Relaxed structures: P-43n Ag3PO4(110) on Ibam SiSe2(010)

2 cells of Ag3PO4(110) on 3 of SiSe2(010), with [001] along [100]; the film is strained by +3.7% and +0.4% in the plane and −3.6% along its normal. The learned potential PET-MAD placed the film on the substrate, for up to three pairs of terminations. DFT then relaxed up to 6 Å on each side of the interface, with the rest of the substrate held and the rest of the film rigid, and the same atoms of each slab alone.

The interface (72 Ag, 96 O, 24 P, 48 Se and 24 Si atoms), relaxed in r2SCAN+rVV10:
264
Lattice="0 6.0077 0 -17.5523 0 0 0 0 56" pbc="T T F"
Se -14.628 1.771 6.801
Se -8.777 1.771 6.801
Se -2.926 1.771 6.801
Se -11.704 4.267 6.811
Se -5.853 4.267 6.811
Se -0.002 4.267 6.811
Si -16.093 3.014 8.028
Si -13.165 3.014 8.031
Si -10.242 3.014 8.028
Si -7.315 3.014 8.031
Si -4.391 3.014 8.028
Si -1.464 3.014 8.031
Se -11.702 1.739 9.232
Se -5.851 1.739 9.232
Se -0.001 1.739 9.232
Se -14.63 4.278 9.24
Se -8.78 4.278 9.24
Se -2.929 4.278 9.24
Se -14.627 1.283 11.695
Se -8.776 1.283 11.695
Se -2.925 1.283 11.695
Se -11.701 4.725 11.695
Se -5.851 4.725 11.695
Se 0 4.725 11.695
Si -16.09 0 12.891
Si -13.164 0 12.891
Si -10.239 0 12.891
Si -7.313 0 12.891
Si -4.388 0 12.891
Si -1.463 0 12.891
Se -11.701 1.283 14.087
Se -5.851 1.283 14.087
Se 0 1.283 14.087
Se -14.627 4.725 14.087
Se -8.776 4.725 14.087
Se -2.925 4.725 14.087
Se -14.627 1.721 16.515
Se -8.776 1.721 16.515
Se -2.925 1.721 16.515
Se -11.701 4.287 16.515
Se -5.851 4.287 16.515
Se 0 4.287 16.515
Si -16.09 3.004 17.712
Si -13.164 3.004 17.712
Si -10.239 3.004 17.712
Si -7.313 3.004 17.712
Si -4.388 3.004 17.712
Si -1.463 3.004 17.712
Se -11.701 1.721 18.908
Se -5.851 1.721 18.908
Se 0 1.721 18.908
Se -14.627 4.287 18.908
Se -8.776 4.287 18.908
Se -2.925 4.287 18.908
Se -14.661 1.019 21.233
Se -11.472 4.66 21.348
Se -0.198 4.592 21.362
Se -2.786 1.423 21.483
Se -8.857 1.477 21.459
Se -5.868 5.014 21.471
Si -13.169 5.756 22.407
Si -16.079 5.7 22.451
Si -10.21 0.065 22.638
Si -4.396 0.291 22.646
Si -1.437 0.002 22.668
Si -7.304 0.32 22.677
Se -14.582 4.248 23.353
Se -5.82 1.713 23.708
Se -17.321 1.026 23.844
Se -11.918 1.171 23.753
Se -3.039 4.949 23.965
Se -8.68 5.043 23.981
Ag -3.053 0.927 25.573
Ag -12.081 5.629 25.724
O -10.101 2.446 26.04
O -1.522 2.503 26.012
O -5.909 5.279 26.104
O -14.505 5.478 26.209
Ag -9.358 0.458 26.488
Ag -0.396 0.528 26.65
Ag -6.779 3.369 26.595
Ag -15.511 3.585 26.607
O -7.111 1.287 27.089
O -15.802 1.48 27.078
O -0.269 4.381 27.118
P -5.903 0.31 27.23
O -4.603 1.174 27.212
P -10.2 3.383 27.241
P -1.496 3.44 27.244
O -11.564 4.146 27.248
O -9.046 4.423 27.215
P -14.614 0.512 27.343
O -13.303 1.325 27.416
O -2.79 4.267 27.361
Ag -2.757 0.477 28.409
Ag -4.566 3.438 28.397
Ag -11.503 0.569 28.466
O -1.323 2.554 28.527
Ag -13.348 3.572 28.455
O -10.106 2.591 28.584
O -5.986 5.608 28.615
O -14.849 5.761 28.685
Ag -7.976 2.239 29.268
Ag -16.784 2.387 29.306
Ag -8.106 5.242 29.306
Ag -16.925 5.375 29.307
O -14.67 2.638 30.115
O -5.883 2.626 30.12
O -10.236 5.63 30.124
O -1.459 5.619 30.13
Ag -4.791 0.541 30.423
Ag -11.285 3.548 30.441
Ag -2.518 3.53 30.418
Ag -13.548 0.56 30.484
P -10.249 0.518 31.398
P -1.472 0.518 31.398
O -11.514 1.416 31.368
O -8.98 1.408 31.429
O -2.738 1.416 31.368
O -0.204 1.408 31.429
P -14.637 3.522 31.397
P -5.861 3.522 31.397
O -15.903 4.418 31.426
O -13.368 4.412 31.366
O -7.127 4.418 31.426
O -4.592 4.412 31.366
Ag -15.763 0.569 32.366
Ag -6.987 0.569 32.366
Ag -9.101 3.573 32.385
Ag -0.325 3.573 32.385
O -14.608 2.623 32.657
O -5.832 2.623 32.657
O -10.275 5.627 32.658
O -1.498 5.627 32.658
Ag -12.443 2.021 33.436
Ag -3.667 2.021 33.436
Ag -12.444 5.03 33.435
Ag -3.668 5.03 33.435
O -10.275 2.623 34.212
O -1.499 2.623 34.212
O -14.61 5.628 34.214
O -5.834 5.628 34.214
Ag -9.109 0.57 34.496
Ag -0.333 0.57 34.496
Ag -15.755 3.575 34.511
Ag -6.979 3.575 34.511
O -15.902 1.416 35.444
O -7.126 1.416 35.444
O -8.98 4.412 35.442
O -0.204 4.412 35.442
P -14.637 0.518 35.474
P -5.861 0.518 35.474
O -13.368 1.408 35.505
O -4.592 1.408 35.505
P -10.249 3.522 35.473
P -1.472 3.522 35.473
O -11.515 4.418 35.502
O -2.739 4.418 35.502
Ag -11.375 0.569 36.442
Ag -2.599 0.569 36.442
Ag -13.489 3.573 36.461
Ag -4.713 3.573 36.461
O -10.22 2.623 36.733
O -1.444 2.623 36.733
O -14.663 5.627 36.734
O -5.886 5.627 36.734
Ag -16.831 2.021 37.512
Ag -8.055 2.021 37.512
Ag -16.832 5.03 37.511
Ag -8.056 5.03 37.511
O -14.663 2.623 38.289
O -5.887 2.623 38.289
O -10.222 5.628 38.29
O -1.446 5.628 38.29
Ag -13.497 0.57 38.572
Ag -4.721 0.57 38.572
Ag -11.367 3.575 38.587
Ag -2.591 3.575 38.587
O -11.514 1.416 39.52
O -2.738 1.416 39.52
P -14.637 3.522 39.549
P -5.861 3.522 39.549
O -13.368 4.412 39.518
O -4.592 4.412 39.518
P -10.249 0.518 39.55
P -1.472 0.518 39.55
O -8.98 1.408 39.581
O -0.204 1.408 39.581
O -15.903 4.418 39.578
O -7.127 4.418 39.578
Ag -15.763 0.569 40.518
Ag -6.987 0.569 40.518
Ag -9.101 3.573 40.537
Ag -0.325 3.573 40.537
O -14.608 2.623 40.809
O -5.832 2.623 40.809
O -10.275 5.627 40.81
O -1.498 5.627 40.81
Ag -12.443 2.021 41.588
Ag -3.667 2.021 41.588
Ag -12.444 5.03 41.587
Ag -3.668 5.03 41.587
O -10.275 2.623 42.365
O -1.499 2.623 42.365
O -14.61 5.628 42.366
O -5.834 5.628 42.366
Ag -9.109 0.57 42.648
Ag -0.333 0.57 42.648
Ag -15.755 3.575 42.663
Ag -6.979 3.575 42.663
P -14.637 0.518 43.626
P -5.861 0.518 43.626
O -15.902 1.416 43.596
O -7.126 1.416 43.596
P -10.249 3.522 43.625
P -1.472 3.522 43.625
O -8.98 4.412 43.594
O -0.204 4.412 43.594
O -13.368 1.408 43.657
O -4.592 1.408 43.657
O -11.515 4.418 43.654
O -2.739 4.418 43.654
Ag -11.292 0.551 44.574
Ag -2.516 0.551 44.574
Ag -13.6 3.512 44.627
Ag -4.823 3.512 44.627
O -10.233 2.635 44.908
O -1.457 2.635 44.908
O -14.648 5.623 44.895
O -5.871 5.623 44.895
Ag -16.897 2.441 45.721
Ag -8.121 2.441 45.721
Ag -16.754 5.431 45.662
Ag -7.978 5.431 45.662
O -10.056 5.6 46.374
O -1.28 5.6 46.374
O -14.814 2.604 46.523
O -6.037 2.604 46.523
Ag -13.306 0.321 46.613
Ag -4.53 0.321 46.613
Ag -11.562 3.514 46.627
Ag -2.786 3.514 46.627
O -11.462 1.135 47.724
O -2.686 1.135 47.724
P -10.147 0.294 47.766
P -1.371 0.294 47.766
P -14.707 3.487 47.809
P -5.93 3.487 47.809
O -13.334 4.187 47.829
O -4.558 4.187 47.829
O -15.855 4.517 47.834
O -7.079 4.517 47.834
O -8.983 1.316 47.914
O -0.206 1.316 47.914
Ag -9.366 3.363 48.407
Ag -0.59 3.363 48.407
Ag -15.548 0.548 48.451
Ag -6.772 0.548 48.451
O -10.15 5.274 48.884
O -1.374 5.274 48.884
O -14.878 2.566 49.068
O -6.102 2.566 49.068
Ag -12.942 1.599 49.179
Ag -4.166 1.599 49.179

The strained slab of P-43n Ag3PO4(110) alone (72 Ag, 96 O and 24 P atoms), relaxed in r2SCAN+rVV10:
192
Lattice="0 6.0077 0 -17.5523 0 0 0 0 38.4" pbc="T T F"
Ag -11.983 5.932 7.55
Ag -3.204 5.938 7.553
O -10.332 2.068 7.797
O -1.562 2.062 7.798
O -14.397 5.335 7.848
O -5.621 5.336 7.848
Ag -9.296 0.25 8.29
Ag -0.515 0.247 8.292
Ag -15.492 3.438 8.258
Ag -6.715 3.438 8.258
O -9.034 4.14 8.496
O -0.259 4.134 8.487
O -15.852 1.283 8.657
O -7.076 1.284 8.658
P -10.242 3.214 8.816
P -1.468 3.212 8.813
O -11.541 4.056 8.83
O -2.765 4.056 8.827
P -14.644 0.363 8.962
P -5.868 0.364 8.963
O -13.372 1.244 9.131
O -4.597 1.245 9.132
Ag -13.326 3.557 10.06
Ag -4.549 3.56 10.06
Ag -11.55 0.599 10.225
Ag -2.775 0.603 10.227
O -10.04 2.611 10.253
O -1.264 2.613 10.251
O -14.904 5.6 10.301
O -6.127 5.6 10.302
Ag -16.713 2.361 10.898
Ag -7.936 2.356 10.899
Ag -16.97 5.336 10.935
Ag -8.194 5.331 10.933
O -14.648 2.611 11.78
O -5.87 2.611 11.78
O -10.237 5.604 11.783
O -1.46 5.605 11.783
Ag -13.633 0.512 12.138
Ag -4.858 0.512 12.139
Ag -11.305 3.512 12.072
Ag -2.529 3.512 12.071
O -11.512 1.395 13.033
O -2.736 1.395 13.033
O -13.366 4.391 13.03
O -4.59 4.391 13.03
P -10.246 0.497 13.063
P -1.47 0.497 13.063
O -8.978 1.387 13.093
O -0.201 1.387 13.093
P -14.634 3.501 13.062
P -5.858 3.501 13.062
O -15.901 4.397 13.091
O -7.125 4.397 13.091
Ag -15.761 0.548 14.031
Ag -6.984 0.548 14.031
Ag -9.099 3.552 14.049
Ag -0.323 3.552 14.049
O -14.606 2.602 14.321
O -5.83 2.602 14.321
O -10.272 5.606 14.322
O -1.496 5.606 14.322
Ag -12.441 2 15.101
Ag -3.665 2 15.101
Ag -12.441 5.01 15.1
Ag -3.665 5.01 15.1
O -10.273 2.603 15.877
O -1.497 2.603 15.877
O -14.607 5.607 15.878
O -5.831 5.607 15.878
Ag -9.107 0.549 16.16
Ag -0.33 0.549 16.16
Ag -15.753 3.554 16.175
Ag -6.976 3.554 16.175
P -14.634 0.497 17.139
P -5.858 0.497 17.139
O -15.9 1.395 17.109
O -7.124 1.395 17.109
P -10.246 3.501 17.137
P -1.47 3.501 17.137
O -8.978 4.391 17.107
O -0.202 4.391 17.107
O -13.366 1.387 17.169
O -4.59 1.387 17.169
O -11.513 4.397 17.167
O -2.737 4.397 17.167
Ag -11.372 0.548 18.107
Ag -2.596 0.548 18.107
Ag -13.487 3.552 18.125
Ag -4.711 3.552 18.125
O -10.218 2.602 18.397
O -1.442 2.602 18.397
O -14.66 5.606 18.398
O -5.884 5.606 18.398
Ag -16.829 2 19.177
Ag -8.053 2 19.177
Ag -16.83 5.01 19.176
Ag -8.053 5.01 19.176
O -14.661 2.603 19.953
O -5.885 2.603 19.953
O -10.219 5.607 19.954
O -1.443 5.607 19.954
Ag -13.495 0.549 20.236
Ag -4.718 0.549 20.236
Ag -11.365 3.554 20.251
Ag -2.588 3.554 20.251
P -10.246 0.497 21.215
P -1.47 0.497 21.215
O -11.512 1.395 21.185
O -8.978 1.387 21.246
O -2.736 1.395 21.185
O -0.201 1.387 21.246
P -14.634 3.501 21.214
P -5.858 3.501 21.214
O -15.901 4.397 21.243
O -13.366 4.391 21.183
O -7.125 4.397 21.243
O -4.59 4.391 21.183
Ag -15.761 0.548 22.183
Ag -6.984 0.548 22.183
Ag -9.099 3.552 22.201
Ag -0.323 3.552 22.201
O -14.606 2.602 22.473
O -5.83 2.602 22.473
O -10.272 5.606 22.474
O -1.496 5.606 22.474
Ag -12.441 2 23.253
Ag -3.665 2 23.253
Ag -12.441 5.01 23.252
Ag -3.665 5.01 23.252
O -10.273 2.603 24.029
O -1.497 2.603 24.029
O -14.607 5.607 24.03
O -5.831 5.607 24.03
Ag -9.107 0.549 24.312
Ag -0.33 0.549 24.312
Ag -15.753 3.554 24.327
Ag -6.976 3.554 24.327
P -14.634 0.497 25.291
P -5.858 0.497 25.291
O -15.9 1.395 25.261
O -13.366 1.387 25.322
O -7.124 1.395 25.261
O -4.59 1.387 25.322
P -10.246 3.501 25.29
P -1.47 3.501 25.29
O -11.513 4.397 25.319
O -8.978 4.391 25.259
O -2.737 4.397 25.319
O -0.202 4.391 25.259
Ag -11.289 0.53 26.238
Ag -2.513 0.53 26.238
Ag -13.597 3.491 26.292
Ag -4.821 3.491 26.292
O -10.231 2.614 26.572
O -1.455 2.614 26.572
O -14.645 5.602 26.56
O -5.869 5.602 26.56
Ag -16.752 5.41 27.326
Ag -7.975 5.41 27.326
Ag -16.895 2.42 27.386
Ag -8.118 2.42 27.386
O -10.053 5.579 28.039
O -1.277 5.579 28.039
O -14.811 2.583 28.188
O -6.035 2.583 28.188
Ag -13.303 0.301 28.277
Ag -4.527 0.301 28.277
Ag -11.56 3.493 28.292
Ag -2.784 3.493 28.292
P -10.145 0.273 29.431
P -1.369 0.273 29.431
O -11.46 1.115 29.389
O -2.684 1.115 29.389
P -14.704 3.467 29.473
P -5.928 3.467 29.473
O -13.332 4.166 29.493
O -4.556 4.166 29.493
O -15.853 4.497 29.498
O -7.077 4.497 29.498
O -8.98 1.295 29.579
O -0.204 1.295 29.579
Ag -15.546 0.527 30.116
Ag -6.769 0.527 30.116
Ag -9.364 3.343 30.072
Ag -0.588 3.343 30.072
O -10.148 5.253 30.548
O -1.372 5.253 30.548
O -14.876 2.545 30.732
O -6.1 2.545 30.732
Ag -12.939 1.578 30.844
Ag -4.163 1.578 30.844
